Relaxed crystal structures

Be2GeSiN4 (Pc), relaxed in r2SCAN:
{"group": "Pn", "cell": {"a": 5.823, "b": 5.056, "c": 4.756, "beta": 90.06}, "sites": [["Si", "2a", 0, 0.837, 0], ["Be", "2a", 0.5008, 0.8369, 0.0004], ["Ge", "2a", 0.2502, 0.3378, -0.0001], ["Be", "2a", 0.7504, 0.326, 0.0001], ["N", "2a", 0.008, 0.8352, 0.3679], ["N", "2a", 0.4926, 0.8411, 0.3729], ["N", "2a", 0.2536, 0.3332, 0.392], ["N", "2a", 0.7474, 0.3178, 0.3727]]}
